Relaxed structures: Pnma Ni2Si(001) on Pa-3 PdAs2(100)

6 cells of Ni2Si(001) on 3 of PdAs2(100), with [1-10] along [010]; the film is strained by +3.3% and −3.7% in the plane and +0.7% along its normal. The learned potential PET-MAD placed the film on the substrate, for up to three pairs of terminations. DFT then relaxed up to 6 Å on each side of the interface, with the rest of the substrate held and the rest of the film rigid, and the same atoms of each slab alone.

The interface (48 As, 96 Ni, 24 Pd and 48 Si atoms), relaxed in r2SCAN+rVV10:
216
Lattice="6.01 0 0 0 18.0301 0 0 0 38.4" pbc="T T F"
As 5.234 0.868 6.812
As 3.777 3.872 6.81
As 5.234 6.878 6.812
As 3.777 9.882 6.81
As 5.234 12.889 6.812
As 3.777 15.892 6.81
Pd 3.049 0.061 7.564
Pd 5.965 3.07 7.563
Pd 3.049 6.071 7.564
Pd 5.965 9.08 7.563
Pd 3.049 12.081 7.564
Pd 5.965 15.09 7.563
As 2.318 2.389 8.037
As 0.685 5.396 8.037
As 2.318 8.399 8.037
As 0.685 11.406 8.037
As 2.318 14.409 8.037
As 0.685 17.416 8.037
As 5.302 2.295 9.794
As 3.713 5.301 9.797
As 5.302 8.305 9.794
As 3.713 11.311 9.797
As 5.302 14.315 9.794
As 3.713 17.321 9.797
Pd 2.995 2.997 10.466
Pd 0.011 6.003 10.468
Pd 2.995 9.007 10.466
Pd 0.011 12.013 10.468
Pd 2.995 15.017 10.466
Pd 0.011 18.023 10.468
As 2.297 0.705 11.15
As 0.71 3.709 11.148
As 2.297 6.715 11.15
As 0.71 9.719 11.148
As 2.297 12.725 11.15
As 0.71 15.729 11.148
As 5.343 0.718 12.777
As 3.765 3.707 12.764
As 5.363 6.674 12.783
As 3.631 9.697 12.792
As 5.251 12.683 12.758
As 3.683 15.696 12.751
Pd 5.944 8.995 13.441
Pd 5.979 15 13.416
Pd 3.053 18.009 13.448
Pd 0.072 3.005 13.479
Pd 3.061 6.001 13.469
Pd 2.906 11.993 13.47
As 2.225 8.282 14.149
As 2.275 14.29 14.12
As 0.729 17.316 14.096
As 2.405 2.312 14.155
As 0.768 5.294 14.171
As 0.578 11.278 14.174
As 5.11 8.265 15.748
As 5.244 14.285 15.676
As 3.913 5.323 15.779
As 3.386 11.336 15.838
As 3.869 17.25 15.795
As 5.5 2.295 15.924
Pd 5.667 12.017 16.394
Pd 3.05 15.008 16.387
Pd 3.249 3.03 16.525
Pd 0.186 6.056 16.51
Pd 2.752 9.059 16.47
Pd 0.091 18.019 16.46
As 2.388 0.744 16.872
As 0.795 15.697 16.854
As 0.345 9.691 17.247
As 1.028 3.766 17.301
As 1.877 12.709 17.313
As 2.76 6.753 17.4
Ni 5.593 2.335 18.438
Ni 3.891 16.987 18.362
Ni 3.987 8.337 18.614
Ni 1.792 14.596 18.702
Ni 1.52 5.48 18.758
Si 5.824 6.899 18.842
Ni 0.219 11.431 18.781
Si 3.941 3.733 18.917
Si 2.293 9.845 18.918
Si 4.452 12.721 18.858
Si 5.907 15.899 19.021
Si 2.208 0.512 19.138
Ni 1.869 2.975 19.512
Ni 2.36 12.168 19.529
Ni 5.957 0.106 19.566
Ni 3.87 5.947 19.56
Ni 0.144 9.055 19.568
Ni 4.032 14.84 19.656
Ni 5.855 4.472 20.184
Ni 2.011 7.561 20.207
Ni 4.135 10.512 20.161
Ni 3.913 1.614 20.258
Ni 0.115 13.6 20.308
Ni 1.944 16.535 20.265
Si 4.029 17.335 20.68
Si 6.004 2.247 20.767
Si 1.919 5.316 20.934
Si 4.086 8.277 20.852
Si 2.181 14.23 20.924
Si 0.115 11.317 20.96
Ni 3.738 3.937 21.222
Ni 5.878 6.834 21.182
Ni 1.934 9.878 21.211
Ni 4.007 12.819 21.243
Ni 1.792 0.904 21.277
Ni 5.809 15.958 21.276
Ni 5.48 0.432 22.083
Ni 1.454 3.427 22.081
Ni 3.529 6.441 22.093
Ni 5.574 9.431 22.096
Ni 1.673 12.381 22.118
Ni 3.507 15.59 22.105
Si 5.325 5.031 22.447
Si 1.354 8.03 22.436
Si 3.455 10.984 22.444
Si 3.282 2.089 22.486
Si 5.283 14.139 22.491
Si 1.311 17.083 22.492
Ni 5.339 2.803 23.089
Ni 1.353 5.811 23.145
Ni 3.391 8.787 23.119
Ni 5.435 11.865 23.134
Ni 1.365 14.809 23.082
Ni 3.351 17.885 23.124
Ni 1.338 1.323 23.745
Ni 3.353 4.322 23.726
Ni 5.381 7.313 23.71
Ni 1.381 10.307 23.714
Ni 3.378 13.344 23.727
Ni 5.363 16.351 23.749
Si 5.344 0.542 24.39
Si 1.337 3.547 24.39
Si 3.341 6.552 24.39
Si 5.344 9.557 24.39
Si 1.337 12.562 24.39
Si 3.341 15.567 24.39
Ni 3.528 1.962 24.741
Ni 5.532 4.967 24.741
Ni 1.525 7.972 24.741
Ni 3.528 10.977 24.741
Ni 5.532 13.982 24.741
Ni 1.525 16.987 24.741
Ni 5.822 2.425 25.623
Ni 1.815 5.431 25.623
Ni 3.818 8.435 25.623
Ni 5.822 11.441 25.623
Ni 1.815 14.445 25.623
Ni 3.818 17.451 25.623
Si 2.003 0.841 25.974
Si 4.006 3.846 25.974
Si 0 6.851 25.974
Si 2.003 9.856 25.974
Si 4.006 12.861 25.974
Si 0 15.866 25.974
Ni 5.986 0.064 26.641
Ni 1.979 3.069 26.641
Ni 3.983 6.074 26.641
Ni 5.986 9.079 26.641
Ni 1.979 12.084 26.641
Ni 3.983 15.089 26.641
Ni 3.988 1.567 27.203
Ni 5.991 4.572 27.203
Ni 1.985 7.577 27.203
Ni 3.988 10.582 27.203
Ni 5.991 13.587 27.203
Ni 1.985 16.592 27.203
Si 5.993 2.357 27.93
Si 1.986 5.362 27.93
Si 3.989 8.367 27.93
Si 5.993 11.372 27.93
Si 1.986 14.377 27.93
Si 3.989 17.382 27.93
Ni 1.829 0.932 28.237
Ni 3.832 3.937 28.237
Ni 5.835 6.942 28.237
Ni 1.829 9.947 28.237
Ni 3.832 12.952 28.237
Ni 5.835 15.957 28.237
Ni 5.526 0.48 29.109
Ni 1.519 3.486 29.109
Ni 3.522 6.49 29.109
Ni 5.526 9.495 29.109
Ni 1.519 12.501 29.109
Ni 3.522 15.505 29.109
Si 3.394 2.051 29.437
Si 5.397 5.056 29.437
Si 1.391 8.061 29.437
Si 3.394 11.066 29.437
Si 5.397 14.071 29.437
Si 1.391 17.076 29.437
Ni 5.42 2.827 30.29
Ni 1.413 5.832 30.29
Ni 3.417 8.837 30.29
Ni 5.42 11.842 30.29
Ni 1.413 14.847 30.29
Ni 3.417 17.852 30.29
Ni 1.376 1.342 30.663
Ni 3.38 4.347 30.663
Ni 5.383 7.352 30.663
Ni 1.376 10.357 30.663
Ni 3.38 13.362 30.663
Ni 5.383 16.367 30.663
Si 5.377 0.572 31.419
Si 1.37 3.577 31.419
Si 3.374 6.582 31.419
Si 5.377 9.587 31.419
Si 1.37 12.592 31.419
Si 3.374 15.597 31.419
Ni 3.513 2.013 31.617
Ni 5.517 5.018 31.617
Ni 1.51 8.023 31.617
Ni 3.513 11.028 31.617
Ni 5.517 14.033 31.617
Ni 1.51 17.038 31.617

The strained slab of Pnma Ni2Si(001) alone (96 Ni and 48 Si atoms), relaxed in r2SCAN+rVV10:
144
Lattice="6.01 0 0 0 18.0301 0 0 0 25.92" pbc="T T F"
Ni 5.816 2.413 6.508
Ni 1.809 5.418 6.508
Ni 3.813 8.422 6.508
Ni 5.816 11.428 6.508
Ni 1.809 14.433 6.508
Ni 3.813 17.438 6.508
Si 1.969 0.844 6.717
Si 3.972 3.849 6.717
Si 5.976 6.854 6.717
Si 1.969 9.859 6.717
Si 3.972 12.864 6.717
Si 5.976 15.869 6.717
Ni 5.964 0.072 7.436
Ni 1.957 3.077 7.436
Ni 3.96 6.082 7.436
Ni 5.964 9.087 7.436
Ni 1.957 12.092 7.436
Ni 3.96 15.097 7.436
Ni 3.921 1.59 7.843
Ni 5.924 4.595 7.843
Ni 1.917 7.6 7.843
Ni 3.921 10.605 7.843
Ni 5.924 13.61 7.843
Ni 1.917 16.615 7.843
Si 5.981 2.329 8.683
Si 1.974 5.335 8.683
Si 3.978 8.339 8.683
Si 5.981 11.345 8.683
Si 1.974 14.35 8.683
Si 3.978 17.355 8.683
Ni 1.841 0.901 9.032
Ni 3.844 3.906 9.032
Ni 5.848 6.911 9.032
Ni 1.841 9.916 9.032
Ni 3.844 12.921 9.032
Ni 5.848 15.926 9.032
Ni 5.534 0.442 9.883
Ni 1.527 3.447 9.883
Ni 3.53 6.452 9.883
Ni 5.534 9.457 9.883
Ni 1.527 12.462 9.883
Ni 3.53 15.467 9.883
Si 3.352 2.044 10.229
Si 5.355 5.049 10.229
Si 1.349 8.054 10.229
Si 3.352 11.059 10.229
Si 5.355 14.064 10.229
Si 1.349 17.069 10.229
Ni 5.374 2.824 10.904
Ni 1.367 5.829 10.905
Ni 3.37 8.834 10.904
Ni 5.374 11.839 10.904
Ni 1.367 14.844 10.904
Ni 3.37 17.849 10.904
Ni 1.366 1.318 11.517
Ni 3.369 4.323 11.517
Ni 5.373 7.328 11.517
Ni 1.366 10.333 11.517
Ni 3.369 13.338 11.517
Ni 5.373 16.343 11.517
Si 5.352 0.541 12.172
Si 1.345 3.546 12.172
Si 3.349 6.551 12.172
Si 5.352 9.556 12.172
Si 1.345 12.561 12.172
Si 3.349 15.566 12.172
Ni 3.537 1.961 12.523
Ni 5.54 4.966 12.523
Ni 1.534 7.971 12.523
Ni 3.537 10.976 12.523
Ni 5.54 13.981 12.523
Ni 1.534 16.986 12.523
Ni 5.83 2.424 13.405
Ni 1.823 5.429 13.405
Ni 3.827 8.434 13.405
Ni 5.83 11.439 13.405
Ni 1.823 14.444 13.405
Ni 3.827 17.449 13.405
Si 2.012 0.84 13.755
Si 4.015 3.845 13.755
Si 0.008 6.85 13.755
Si 2.012 9.855 13.755
Si 4.015 12.86 13.755
Si 0.008 15.865 13.755
Ni 5.994 0.063 14.423
Ni 1.988 3.068 14.423
Ni 3.991 6.073 14.423
Ni 5.994 9.078 14.423
Ni 1.988 12.083 14.423
Ni 3.991 15.088 14.423
Ni 3.996 1.566 14.985
Ni 6 4.571 14.985
Ni 1.993 7.576 14.985
Ni 3.996 10.581 14.985
Ni 6 13.586 14.985
Ni 1.993 16.591 14.985
Si 6.001 2.355 15.712
Si 1.994 5.36 15.712
Si 3.998 8.366 15.712
Si 6.001 11.37 15.712
Si 1.994 14.375 15.712
Si 3.998 17.381 15.712
Ni 1.837 0.931 16.018
Ni 3.84 3.936 16.018
Ni 5.844 6.941 16.018
Ni 1.837 9.946 16.018
Ni 3.84 12.951 16.018
Ni 5.844 15.956 16.018
Ni 5.534 0.479 16.89
Ni 1.528 3.484 16.89
Ni 3.531 6.489 16.89
Ni 5.534 9.494 16.89
Ni 1.528 12.499 16.89
Ni 3.531 15.504 16.89
Si 3.402 2.05 17.219
Si 5.406 5.055 17.219
Si 1.399 8.06 17.219
Si 3.402 11.065 17.219
Si 5.406 14.07 17.219
Si 1.399 17.075 17.219
Ni 5.428 2.826 18.072
Ni 1.422 5.831 18.072
Ni 3.425 8.836 18.072
Ni 5.428 11.841 18.072
Ni 1.422 14.846 18.072
Ni 3.425 17.851 18.072
Ni 1.385 1.341 18.444
Ni 3.388 4.346 18.444
Ni 5.391 7.351 18.444
Ni 1.385 10.356 18.444
Ni 3.388 13.361 18.444
Ni 5.391 16.366 18.444
Si 5.386 0.571 19.201
Si 1.379 3.576 19.201
Si 3.382 6.581 19.201
Si 5.386 9.586 19.201
Si 1.379 12.591 19.201
Si 3.382 15.596 19.201
Ni 3.522 2.012 19.398
Ni 5.525 5.017 19.398
Ni 1.518 8.022 19.398
Ni 3.522 11.027 19.398
Ni 5.525 14.032 19.398
Ni 1.518 17.037 19.398

The interface (48 As, 96 Ni, 24 Pd and 48 Si atoms), relaxed in r2SCAN+rVV10:
216
Lattice="6.01 0 0 0 18.0301 0 0 0 38.4" pbc="T T F"
As 5.234 0.868 6.774
As 3.777 3.872 6.772
As 5.234 6.878 6.774
As 3.777 9.882 6.772
As 5.234 12.889 6.774
As 3.777 15.892 6.772
Pd 3.049 0.061 7.527
Pd 5.965 3.07 7.525
Pd 3.049 6.071 7.527
Pd 5.965 9.08 7.525
Pd 3.049 12.081 7.527
Pd 5.965 15.09 7.525
As 2.318 2.389 8
As 0.685 5.396 8
As 2.318 8.399 8
As 0.685 11.406 8
As 2.318 14.409 8
As 0.685 17.416 8
As 5.302 2.295 9.756
As 3.713 5.301 9.76
As 5.302 8.305 9.756
As 3.713 11.311 9.76
As 5.302 14.315 9.756
As 3.713 17.321 9.76
Pd 2.995 2.997 10.428
Pd 0.011 6.003 10.43
Pd 2.995 9.007 10.428
Pd 0.011 12.013 10.43
Pd 2.995 15.017 10.428
Pd 0.011 18.023 10.43
As 2.297 0.705 11.112
As 0.71 3.709 11.111
As 2.297 6.715 11.112
As 0.71 9.719 11.111
As 2.297 12.725 11.112
As 0.71 15.729 11.111
As 5.332 0.725 12.727
As 3.767 3.707 12.72
As 5.284 12.688 12.722
As 3.691 15.708 12.72
As 5.361 6.699 12.758
As 3.679 9.685 12.769
Pd 0.071 3.018 13.442
Pd 3.063 6.001 13.423
Pd 2.975 11.994 13.422
Pd 5.983 14.989 13.368
Pd 3.039 18.016 13.396
Pd 5.997 8.994 13.47
As 0.729 17.29 13.993
As 2.391 2.306 14.11
As 0.775 5.302 14.127
As 0.651 11.31 14.125
As 2.273 14.291 14.051
As 2.299 8.291 14.163
As 3.923 5.351 15.735
As 5.219 14.377 15.702
As 3.773 17.34 15.727
As 5.48 2.369 15.804
As 3.593 11.372 15.78
As 5.252 8.294 15.887
Pd 0.008 0.054 16.245
Pd 2.997 15.093 16.339
Pd 3.224 3.05 16.414
Pd 5.833 12.139 16.415
Pd 0.191 6.021 16.483
Pd 2.969 9.082 16.507
As 0.742 15.84 16.849
As 2.222 0.775 16.853
As 0.657 9.894 17.103
As 2.138 12.891 17.059
As 1.027 3.772 17.173
As 2.525 6.695 17.186
Ni 5.884 7.95 18.315
Ni 3.705 4.847 18.436
Ni 4.047 13.71 18.393
Ni 2.183 11.012 18.635
Ni 2.027 2.182 18.697
Ni 0.037 17.04 18.664
Si 4.181 2.633 18.832
Si 5.644 5.846 19.026
Si 1.895 8.764 19.126
Si 4.264 11.573 19.066
Si 5.872 14.843 19.1
Si 2.085 17.766 19.09
Ni 3.614 7.241 19.255
Ni 5.85 1.304 19.412
Ni 1.466 4.465 19.404
Ni 5.956 10.185 19.394
Ni 1.734 13.404 19.352
Ni 3.827 16.258 19.378
Ni 3.595 9.726 20.25
Ni 3.554 0.888 20.26
Ni 5.301 3.926 20.257
Ni 1.315 6.872 20.252
Ni 5.474 12.966 20.302
Ni 1.539 15.832 20.318
Si 3.161 5.455 20.617
Si 5.321 8.316 20.558
Si 3.338 14.419 20.58
Si 1.113 2.593 20.731
Si 1.229 11.552 20.667
Si 5.231 17.519 20.705
Ni 1.32 0.242 21.269
Ni 3.222 3.199 21.254
Ni 1.324 9.243 21.346
Ni 3.32 12.176 21.255
Ni 5.234 6.185 21.383
Ni 5.327 15.29 21.372
Ni 3.275 7.69 21.845
Ni 5.285 1.731 21.941
Ni 1.242 4.735 21.919
Ni 5.321 10.736 21.853
Ni 1.317 13.722 21.88
Ni 3.305 16.768 21.914
Si 3.236 0.967 22.545
Si 3.284 9.945 22.541
Si 5.212 3.966 22.564
Si 1.226 6.986 22.558
Si 5.276 12.96 22.575
Si 1.278 15.974 22.578
Ni 1.445 2.348 22.941
Ni 3.417 5.363 22.91
Ni 5.42 8.387 22.888
Ni 1.467 11.355 22.923
Ni 3.459 14.369 22.895
Ni 5.477 17.373 22.938
Ni 3.762 2.795 23.796
Ni 5.769 5.798 23.815
Ni 1.769 8.805 23.799
Ni 3.777 11.798 23.785
Ni 5.781 14.804 23.805
Ni 1.776 17.822 23.797
Si 5.963 1.194 24.144
Si 1.956 4.2 24.144
Si 3.959 7.205 24.144
Si 5.963 10.21 24.144
Si 1.956 13.215 24.144
Si 3.959 16.22 24.144
Ni 3.935 0.417 24.811
Ni 5.939 3.422 24.811
Ni 1.932 6.427 24.811
Ni 3.935 9.432 24.811
Ni 5.939 12.437 24.811
Ni 1.932 15.442 24.811
Ni 1.931 1.923 25.415
Ni 3.935 4.928 25.415
Ni 5.938 7.933 25.415
Ni 1.931 10.938 25.415
Ni 3.935 13.943 25.415
Ni 5.938 16.948 25.415
Si 3.957 2.7 26.084
Si 5.96 5.705 26.084
Si 1.954 8.71 26.084
Si 3.957 11.715 26.084
Si 5.96 14.72 26.084
Si 1.954 17.725 26.084
Ni 5.773 1.278 26.433
Ni 1.767 4.283 26.433
Ni 3.77 7.288 26.433
Ni 5.773 10.293 26.433
Ni 1.767 13.299 26.433
Ni 3.77 16.303 26.433
Ni 3.472 0.831 27.306
Ni 5.475 3.836 27.306
Ni 1.468 6.841 27.306
Ni 3.472 9.846 27.306
Ni 5.475 12.851 27.306
Ni 1.468 15.856 27.306
Si 1.285 2.425 27.67
Si 3.288 5.431 27.67
Si 5.292 8.435 27.67
Si 1.285 11.441 27.67
Si 3.288 14.446 27.67
Si 5.292 17.451 27.67
Ni 1.315 0.185 28.331
Ni 3.319 3.191 28.331
Ni 5.322 6.196 28.331
Ni 1.315 9.201 28.331
Ni 3.319 12.206 28.331
Ni 5.322 15.211 28.331
Ni 5.331 1.684 28.87
Ni 1.324 4.689 28.87
Ni 3.328 7.694 28.87
Ni 5.331 10.699 28.87
Ni 1.324 13.704 28.87
Ni 3.328 16.709 28.87
Si 3.279 0.94 29.583
Si 5.283 3.945 29.583
Si 1.276 6.95 29.583
Si 3.279 9.955 29.583
Si 5.283 12.96 29.583
Si 1.276 15.965 29.583
Ni 1.494 2.305 29.97
Ni 3.497 5.31 29.97
Ni 5.501 8.315 29.97
Ni 1.494 11.32 29.97
Ni 3.497 14.325 29.97
Ni 5.501 17.33 29.97
Ni 3.76 2.811 30.817
Ni 5.763 5.816 30.817
Ni 1.756 8.821 30.817
Ni 3.76 11.826 30.817
Ni 5.763 14.831 30.817
Ni 1.756 17.836 30.817
Si 5.937 1.222 31.175
Si 1.931 4.227 31.175
Si 3.934 7.232 31.175
Si 5.937 10.237 31.175
Si 1.931 13.242 31.175
Si 3.934 16.247 31.175
Ni 3.949 0.41 31.655
Ni 5.953 3.415 31.655
Ni 1.946 6.42 31.655
Ni 3.949 9.425 31.655
Ni 5.953 12.43 31.655
Ni 1.946 15.435 31.655

The strained slab of Pnma Ni2Si(001) alone (96 Ni and 48 Si atoms), relaxed in r2SCAN+rVV10:
144
Lattice="6.01 0 0 0 18.0301 0 0 0 26.88" pbc="T T F"
Ni 5.921 8.06 6.848
Ni 5.919 17.076 6.848
Ni 3.783 4.776 7
Ni 3.782 13.788 7.001
Ni 2.051 2.216 7.073
Ni 2.053 11.233 7.075
Si 4.187 2.603 7.288
Si 4.19 11.616 7.288
Si 5.691 5.902 7.392
Si 1.905 8.919 7.363
Si 5.689 14.918 7.392
Si 1.903 17.934 7.363
Ni 5.9 1.317 7.813
Ni 1.547 4.571 7.798
Ni 3.701 7.37 7.757
Ni 5.902 10.332 7.813
Ni 1.546 13.588 7.798
Ni 3.7 16.385 7.757
Ni 3.563 0.806 8.603
Ni 5.426 3.921 8.642
Ni 1.391 6.967 8.581
Ni 3.565 9.821 8.603
Ni 5.426 12.937 8.643
Ni 1.39 15.983 8.58
Si 3.173 5.552 9.014
Si 5.314 8.435 8.979
Si 3.172 14.567 9.014
Si 5.312 17.451 8.979
Si 1.197 2.626 9.066
Si 1.196 11.643 9.067
Ni 3.287 3.242 9.617
Ni 3.287 12.257 9.616
Ni 1.337 0.283 9.693
Ni 5.277 6.237 9.732
Ni 1.338 9.298 9.693
Ni 5.276 15.253 9.733
Ni 5.3 1.76 10.269
Ni 1.276 4.77 10.315
Ni 3.284 7.745 10.272
Ni 5.301 10.775 10.269
Ni 1.276 13.785 10.315
Ni 3.283 16.76 10.273
Si 3.26 0.991 10.9
Si 5.233 4 10.924
Si 1.22 7.035 10.893
Si 3.26 10.006 10.9
Si 5.232 13.015 10.925
Si 1.219 16.05 10.893
Ni 1.455 2.383 11.295
Ni 3.439 5.394 11.283
Ni 5.431 8.423 11.275
Ni 1.455 11.398 11.295
Ni 3.439 14.409 11.283
Ni 5.431 17.438 11.275
Ni 3.761 2.832 12.157
Ni 5.766 5.846 12.177
Ni 1.76 8.844 12.166
Ni 3.761 11.847 12.157
Ni 5.766 14.861 12.178
Ni 1.76 17.859 12.166
Si 5.955 1.236 12.513
Si 1.948 4.242 12.513
Si 3.952 7.247 12.513
Si 5.955 10.252 12.513
Si 1.948 13.257 12.513
Si 3.952 16.262 12.513
Ni 3.928 0.459 13.18
Ni 5.931 3.464 13.18
Ni 1.925 6.469 13.18
Ni 3.928 9.474 13.18
Ni 5.931 12.479 13.18
Ni 1.925 15.484 13.18
Ni 1.924 1.965 13.784
Ni 3.927 4.97 13.784
Ni 5.931 7.975 13.784
Ni 1.924 10.98 13.784
Ni 3.927 13.985 13.784
Ni 5.931 16.99 13.784
Si 3.95 2.742 14.452
Si 5.953 5.747 14.452
Si 1.946 8.752 14.452
Si 3.95 11.757 14.452
Si 5.953 14.762 14.452
Si 1.946 17.767 14.452
Ni 5.766 1.32 14.802
Ni 1.759 4.325 14.802
Ni 3.763 7.33 14.802
Ni 5.766 10.335 14.802
Ni 1.759 13.341 14.802
Ni 3.763 16.346 14.802
Ni 3.464 0.873 15.675
Ni 5.468 3.878 15.675
Ni 1.461 6.883 15.675
Ni 3.464 9.888 15.675
Ni 5.468 12.893 15.675
Ni 1.461 15.898 15.675
Si 1.278 2.467 16.039
Si 3.281 5.473 16.039
Si 5.284 8.477 16.039
Si 1.278 11.483 16.039
Si 3.281 14.488 16.039
Si 5.284 17.493 16.039
Ni 1.308 0.227 16.7
Ni 3.311 3.232 16.7
Ni 5.315 6.237 16.7
Ni 1.308 9.243 16.7
Ni 3.311 12.248 16.7
Ni 5.315 15.253 16.7
Ni 5.323 1.726 17.239
Ni 1.317 4.731 17.239
Ni 3.32 7.736 17.239
Ni 5.323 10.741 17.239
Ni 1.317 13.746 17.239
Ni 3.32 16.751 17.239
Si 3.272 0.982 17.952
Si 5.275 3.987 17.952
Si 1.269 6.992 17.952
Si 3.272 9.997 17.952
Si 5.275 13.002 17.952
Si 1.269 16.007 17.952
Ni 1.486 2.347 18.338
Ni 3.49 5.352 18.338
Ni 5.493 8.357 18.338
Ni 1.486 11.362 18.338
Ni 3.49 14.367 18.338
Ni 5.493 17.372 18.338
Ni 3.752 2.853 19.186
Ni 5.756 5.858 19.186
Ni 1.749 8.863 19.186
Ni 3.752 11.868 19.186
Ni 5.756 14.873 19.186
Ni 1.749 17.878 19.186
Si 5.93 1.264 19.543
Si 1.923 4.269 19.543
Si 3.926 7.274 19.543
Si 5.93 10.279 19.543
Si 1.923 13.284 19.543
Si 3.926 16.289 19.543
Ni 3.942 0.452 20.024
Ni 5.945 3.457 20.024
Ni 1.939 6.462 20.024
Ni 3.942 9.467 20.024
Ni 5.945 12.472 20.024
Ni 1.939 15.477 20.024
